Relaxed structures: Mg2ZrTiO6

In Mg2ZrTiO6, a fraction x of the Zr atoms was replaced by Hf. Every composition used one cell of 20 atoms with 2 of these sites, and the atoms and the lattice relaxed.

Mg2ZrTiO6 (R3), relaxed in N12 (VASP):
{"group": "R3", "cell": {"a": 5.136, "c": 27.786}, "sites": [["Mg", "3a", 0, 0, 0.253], ["Mg", "3a", 0, 0, 0.5029], ["Mg", "3a", 0, 0, 0.7483], ["Mg", "3a", 0, 0, 0.9982], ["O", "9b", 0.002, 0.2984, 0.5558], ["O", "9b", 0.0096, 0.3701, 0.7183], ["O", "9b", 0.0123, 0.6382, 0.9709], ["O", "9b", 0.0318, 0.6673, 0.4699], ["Ti", "3a", 0, 0, 0.3562], ["Ti", "3a", 0, 0, 0.6079], ["Zr", "3a", 0, 0, 0.1068], ["Zr", "3a", 0, 0, 0.8587]]}

Mg4HfZrTi2O12 (R3), relaxed in PBEsol (VASP):
{"group": "R3", "cell": {"a": 5.166, "c": 27.879}, "sites": [["Hf", "3a", 0, 0, 0.8948], ["Mg", "3a", 0, 0, 0.0021], ["Mg", "3a", 0, 0, 0.2516], ["Mg", "3a", 0, 0, 0.4978], ["Mg", "3a", 0, 0, 0.7472], ["O", "9b", 0.0335, 0.672, 0.8635], ["O", "9b", 0.04, 0.3683, 0.1104], ["O", "9b", 0.0408, 0.344, 0.6145], ["O", "9b", 0.0446, 0.6986, 0.3618], ["Ti", "3a", 0, 0, 0.3927], ["Ti", "3a", 0, 0, 0.6443], ["Zr", "3a", 0, 0, 0.1421]]}

Mg4HfZrTi2O12 (R3), relaxed in N12 (VASP):
{"group": "R3", "cell": {"a": 5.127, "c": 27.742}, "sites": [["Hf", "3a", 0, 0, 0.1058], ["Mg", "3a", 0, 0, 0.2529], ["Mg", "3a", 0, 0, 0.5023], ["Mg", "3a", 0, 0, 0.7487], ["Mg", "3a", 0, 0, 0.9981], ["O", "9b", 0.0026, 0.2983, 0.5559], ["O", "9b", 0.0045, 0.6988, 0.8031], ["O", "9b", 0.0109, 0.372, 0.7187], ["O", "9b", 0.0127, 0.6378, 0.9712], ["Ti", "3a", 0, 0, 0.3562], ["Ti", "3a", 0, 0, 0.6077], ["Zr", "3a", 0, 0, 0.8583]]}

Mg2HfTiO6 (R3), relaxed in r2SCAN (VASP):
{"group": "R3", "cell": {"a": 5.156, "c": 27.878}, "sites": [["Hf", "3a", 0, 0, 0.1054], ["Hf", "3a", 0, 0, 0.8571], ["Mg", "3a", 0, 0, 0.2526], ["Mg", "3a", 0, 0, 0.5027], ["Mg", "3a", 0, 0, 0.7485], ["Mg", "3a", 0, 0, 0.9982], ["O", "9b", 0.0051, 0.7005, 0.8037], ["O", "9b", 0.0078, 0.302, 0.556], ["O", "9b", 0.0113, 0.3724, 0.719], ["O", "9b", 0.0136, 0.6371, 0.9713], ["Ti", "3a", 0, 0, 0.3554], ["Ti", "3a", 0, 0, 0.6069]]}

Mg2HfTiO6 (R3), relaxed in PBEsol (VASP):
{"group": "R3", "cell": {"a": 5.159, "c": 27.818}, "sites": [["Hf", "3a", 0, 0, 0.1053], ["Hf", "3a", 0, 0, 0.857], ["Mg", "3a", 0, 0, 0.2523], ["Mg", "3a", 0, 0, 0.5026], ["Mg", "3a", 0, 0, 0.7481], ["Mg", "3a", 0, 0, 0.9977], ["O", "9b", 0.006, 0.7017, 0.8036], ["O", "9b", 0.0097, 0.3022, 0.5562], ["O", "9b", 0.0109, 0.3743, 0.719], ["O", "9b", 0.0128, 0.634, 0.9716], ["Ti", "3a", 0, 0, 0.3555], ["Ti", "3a", 0, 0, 0.6071]]}

Mg2HfTiO6 (R3), relaxed in N12 (VASP):
{"group": "R3", "cell": {"a": 5.119, "c": 27.686}, "sites": [["Hf", "3a", 0, 0, 0.1059], ["Hf", "3a", 0, 0, 0.8575], ["Mg", "3a", 0, 0, 0.2524], ["Mg", "3a", 0, 0, 0.5028], ["Mg", "3a", 0, 0, 0.7484], ["Mg", "3a", 0, 0, 0.9978], ["O", "9b", 0.0051, 0.7003, 0.8035], ["O", "9b", 0.0076, 0.3026, 0.5559], ["O", "9b", 0.011, 0.3721, 0.7189], ["O", "9b", 0.0129, 0.6373, 0.9712], ["Ti", "3a", 0, 0, 0.356], ["Ti", "3a", 0, 0, 0.6075]]}
